Relaxed surfaces of In2WO4 (P-3m1)

Miller indices refer to the conventional cell with roughly a = 6.2 Å, c = 8.0 Å. A slab's termination, or an adsorbate's site, needn't be the most stable one. Unless it was free, the lattice is the bulk crystal's, which may come from another functional.

A (01-11) slab (24 In, 48 O and 12 W atoms), relaxed in r2SCAN with the first 34 atoms held:
84
Lattice="10.2783 0 0 3.6911 11.7529 0 0 0 28.1679" pbc="T T F"
In 6.985 1.034 11.846
In 4.903 4.916 11.768
In 8.83 6.911 11.846
In 6.749 10.793 11.768
In 10.912 3.029 11.924
In 12.757 8.906 11.924
O 9.586 0.218 12.324
O 11.431 6.094 12.324
O 9.13 3.589 13.134
O 10.976 9.465 13.134
O 6.34 2.947 13.739
O 7.207 5.71 13.739
O 8.185 8.824 13.739
O 9.053 11.586 13.739
W 9.972 0.096 14.054
In 3.691 2.069 14.084
W 7.689 4.041 14.114
W 11.817 5.973 14.054
In 5.537 7.945 14.084
W 9.534 9.918 14.114
O 1.042 1.19 14.429
O 2.02 4.304 14.429
O 2.888 7.067 14.429
O 3.866 10.18 14.429
O 8.53 0.549 15.034
O 10.376 6.425 15.034
O 8.075 3.92 15.843
O 9.921 9.796 15.843
In 6.749 1.108 16.244
In 8.594 6.985 16.244
In 10.676 3.103 16.322
In 12.521 8.98 16.322
In 4.324 5.098 16.4
In 6.17 10.974 16.4
In 6.751 1.36 7.101
In 6.273 11.192 7.412
In 9.461 6.826 7.76
O 7.617 3.38 7.947
O 8.444 10.449 8.027
O 7.284 7.094 8.54
O 5.423 9.32 8.571
O 5.402 1.709 8.917
O 11.07 11.223 9.097
In 2.519 5.898 9.268
W 9.603 10.217 9.344
W 5.994 7.889 9.447
O 10.026 8.493 9.438
O 2.726 0.862 9.476
O 9.273 5.17 9.518
O 3.449 3.795 9.574
W 8.138 3.808 9.577
In 9.727 0.119 9.695
O 4.675 6.704 9.802
W 3.954 2.096 9.862
O 9.037 2.395 10.244
O 6.767 4.208 10.664
O 8.84 10.707 10.892
O 6.686 8.47 10.988
O 4.39 1.977 11.585
O 4.837 8.037 16.583
O 2.542 1.544 17.18
O 4.079 11.06 17.276
O 2.461 5.806 17.504
O 10.469 7.619 17.923
W 5.274 7.918 18.306
O 4.553 3.31 18.366
In 9.779 9.895 18.473
O 10.233 4.844 18.649
O 5.778 6.219 18.594
W 11.368 6.206 18.591
O 9.48 1.521 18.73
W 3.233 2.125 18.721
O 6.502 9.152 18.692
W 13.594 11.55 18.824
In 6.708 4.116 18.9
O 12.127 10.544 19.07
O 3.825 8.305 19.251
O 3.805 0.694 19.596
O 1.943 2.92 19.628
O 4.475 11.318 20.141
O 11.889 6.634 20.221
In 10.046 3.188 20.408
In 6.646 10.575 20.756
In 12.755 8.654 21.067

A (01-12) slab (16 In, 32 O and 8 W atoms), relaxed in r2SCAN with the first 26 atoms held:
56
Lattice="6.1594 0 0 0 13.473 0 0 0 29.7167" pbc="T T F"
O 3.08 4.006 12.055
O 0 8.373 12.39
In 0 3.741 12.573
W 3.08 10.423 12.643
O 1.632 11.452 12.678
O 4.527 11.452 12.678
O 1.448 6.245 13.781
O 4.712 6.245 13.781
W 0 7.274 13.816
In 3.08 0.483 13.886
O 3.08 9.323 14.069
O 0 0.218 14.404
In 3.08 4.224 14.858
In 0 10.96 14.858
O 0 8.23 15.313
O 3.08 12.597 15.647
In 3.08 7.965 15.831
W 0 1.174 15.901
O 1.448 2.203 15.935
O 4.712 2.203 15.935
O 1.632 10.468 17.039
O 4.527 10.468 17.039
In 0 4.707 17.143
W 3.08 11.497 17.073
O 0 0.074 17.327
O 3.08 4.441 17.662
In 3.08 5.587 7.455
O 0 4.765 8.124
In 3.08 8.831 8.785
O 1.507 6.984 9.025
O 4.653 6.984 9.025
O 3.08 4.149 9.224
W 0 6.032 9.304
In 0 0.604 9.822
O 1.576 2.049 10.579
O 4.584 2.049 10.579
W 3.08 3.017 10.577
O 0 5.318 10.965
In 0 10.353 11.03
O 3.08 9.5 11.128
In 3.08 6.495 11.848
In 0 8.896 17.91
In 3.08 1.772 17.968
O 0 3.091 18.599
O 3.08 12.432 18.551
W 3.08 5.131 19.308
In 0 12.566 19.406
O 1.573 6.065 19.528
O 4.586 6.065 19.528
W 0 2.44 20.277
O 3.08 3.768 20.436
O 1.409 1.365 20.484
O 4.75 1.365 20.484
In 0 6.207 21.3
O 0 3.751 21.453
In 3.08 2.065 22.08

A (11-21) slab (16 In, 32 O and 8 W atoms), relaxed in r2SCAN with the first 25 atoms held:
56
Lattice="10.2783 0 0 4.7416 9.1193 0 0 0 27.5259" pbc="T T F"
O 12.482 6.476 11.503
O 9.236 3.403 11.61
O 4.916 1.883 11.675
W 10.585 2.266 11.821
O 7.735 8.857 12.189
In 9.881 5.999 12.321
O 1.748 3.142 12.452
W 4.435 0.613 12.821
O 10.104 0.996 12.966
O 10.526 8.595 13.031
O 7.28 5.522 13.139
In 3.529 4.223 13.232
In 13.174 7.999 13.763
In 7.799 2.655 14.294
O 4.049 1.356 14.387
O 5.545 7.402 14.495
O 11.504 5.882 14.56
W 6.894 6.266 14.705
O 9.581 3.737 15.074
In 1.448 0.879 15.205
O 8.335 7.141 15.337
W 11.022 4.612 15.705
O 2.093 3.475 15.916
O 6.412 4.995 15.85
O 9.126 0.402 16.023
In 10.829 5.507 6.777
O 9.233 6.889 7.574
In 0.368 0.12 8.299
O 11.7 5.562 8.856
O 7.191 8.412 8.99
O 3.796 7.203 9.198
W 8.658 7.433 9.164
In 4.842 2.589 9.46
W 13.095 5.919 9.917
O 9.958 8.316 10.017
O 3.773 4.442 10.227
O 8.253 6.009 10.163
O 10.956 1.396 10.321
In 7.147 0.004 10.912
In 7.116 4.246 11.047
In 5.752 7.92 11.732
In 9.975 8.096 16.594
O 7.565 2.523 17.157
O 10.637 5.442 17.247
W 8.908 1.367 17.485
O 2.677 0.572 17.619
O 10.418 2.272 17.785
In 6.116 4.11 17.919
O 5.532 7.503 18.203
In 2.397 2.769 18.323
O 8.495 7.115 18.414
W 7.093 8.257 18.663
O 8.566 0.266 18.84
In 13.759 7.182 19.141
In 9.421 5.169 19.17
O 6.997 8.78 20.299
